Relaxed crystal structures

Co2RhSn3 (Cmmm), relaxed in r2SCAN:
{"group": "Cmmm", "cell": {"a": 5.35, "b": 9.327, "c": 4.23}, "sites": [["Co", "4e", 0.25, 0.25, 0], ["Rh", "2a", 0, 0, 0], ["Sn", "2b", 0.5, 0, 0], ["Sn", "4j", 0, 0.1754, 0.5]]}

RhPdBi4 (P4/mmm), relaxed in r2SCAN:
{"group": "P4/mmm", "cell": {"a": 3.364, "c": 13.2}, "sites": [["Rh", "1a", 0, 0, 0], ["Pd", "1d", 0.5, 0.5, 0.5], ["Bi", "2h", 0.5, 0.5, 0.1251], ["Bi", "2g", 0, 0, 0.3652]]}

RhPdBi4 (I422), relaxed in r2SCAN:
{"group": "I422", "cell": {"a": 6.901, "c": 6.019}, "sites": [["Rh", "2a", 0, 0, 0], ["Pd", "2b", 0, 0, 0.5], ["Bi", "8j", 0.169, 0.669, 0.25]]}

RhPdBi4 (Cm), relaxed in r2SCAN:
{"group": "Cm", "cell": {"a": 12.895, "b": 4.294, "c": 5.692, "beta": 103.06}, "sites": [["Rh", "2a", 0.2235, 0, 0.826], ["Pd", "2a", 0.7678, 0, 0.1724], ["Bi", "2a", 0.1533, 0, 0.317], ["Bi", "2a", 0.8369, 0, 0.6841], ["Bi", "2a", 0.4133, 0, 0.183], ["Bi", "2a", 0.5817, 0, 0.7874]]}

RhPtBi4 (Cm), relaxed in r2SCAN:
{"group": "Cm", "cell": {"a": 13.049, "b": 4.207, "c": 5.849, "beta": 103.11}, "sites": [["Rh", "2a", 0.2235, 0, 0.826], ["Pt", "2a", 0.7577, 0, 0.1808], ["Bi", "2a", 0.1462, 0, 0.3347], ["Bi", "2a", 0.8344, 0, 0.6788], ["Bi", "2a", 0.4025, 0, 0.1852], ["Bi", "2a", 0.5818, 0, 0.8014]]}

RhAuSnBi3 (Cm), relaxed in r2SCAN:
{"group": "Cm", "cell": {"a": 13.005, "b": 4.258, "c": 5.723, "beta": 105.3}, "sites": [["Rh", "2a", 0.2235, 0, 0.82], ["Au", "2a", 0.7775, 0, 0.1825], ["Bi", "2a", 0.1513, 0, 0.3152], ["Sn", "2a", 0.8297, 0, 0.6857], ["Bi", "2a", 0.4314, 0, 0.1516], ["Bi", "2a", 0.5741, 0, 0.7465]]}

RhAuBi4 (Cm), relaxed in r2SCAN:
{"group": "Cm", "cell": {"a": 13.058, "b": 4.226, "c": 5.867, "beta": 103.39}, "sites": [["Rh", "2a", 0.2235, 0, 0.82], ["Au", "2a", 0.7662, 0, 0.1676], ["Bi", "2a", 0.15, 0, 0.3333], ["Bi", "2a", 0.8359, 0, 0.6798], ["Bi", "2a", 0.4248, 0, 0.1573], ["Bi", "2a", 0.5749, 0, 0.7636]]}

RhPtBi4 (C2/m), no spin, relaxed in r2SCAN:
{"group": "C2/m", "cell": {"a": 12.939, "b": 4.22, "c": 11.69, "beta": 102.7}, "sites": [["Rh", "4i", 0.2304, 0, 0.9152], ["Pt", "4i", 0.2337, 0, 0.4072], ["Bi", "4i", 0.1583, 0, 0.1558], ["Bi", "4i", 0.1541, 0, 0.6723], ["Bi", "4i", 0.4103, 0, 0.0968], ["Bi", "4i", 0.4138, 0, 0.5944]]}

RhPtBi3Sb (Cm), relaxed in r2SCAN:
{"group": "Cm", "cell": {"a": 12.955, "b": 4.159, "c": 5.786, "beta": 103.06}, "sites": [["Rh", "2a", 0.2235, 0, 0.826], ["Pt", "2a", 0.756, 0, 0.192], ["Bi", "2a", 0.1389, 0, 0.3348], ["Sb", "2a", 0.8215, 0, 0.6735], ["Bi", "2a", 0.4033, 0, 0.1863], ["Bi", "2a", 0.5746, 0, 0.8029]]}

RhPtBi3Sb (C2/m), no spin, relaxed in r2SCAN:
{"group": "C2/m", "cell": {"a": 12.776, "b": 4.099, "c": 11.971, "beta": 96.24}, "sites": [["Rh", "4i", 0.2315, 0, 0.9164], ["Pt", "4i", 0.2449, 0, 0.4098], ["Bi", "4i", 0.1561, 0, 0.1767], ["Bi", "4i", 0.1459, 0, 0.6892], ["Sb", "4i", 0.3966, 0, 0.0694], ["Bi", "4i", 0.4072, 0, 0.5851]]}

RhPtBi3Sb (C2/m), relaxed in r2SCAN:
{"group": "C2/m", "cell": {"a": 12.92, "b": 4.118, "c": 11.685, "beta": 102.06}, "sites": [["Rh", "4i", 0.2308, 0, 0.1548], ["Pt", "4i", 0.2406, 0, 0.6624], ["Sb", "4i", 0.1672, 0, 0.9213], ["Bi", "4i", 0.148, 0, 0.4184], ["Bi", "4i", 0.419, 0, 0.8527], ["Bi", "4i", 0.4079, 0, 0.3323]]}
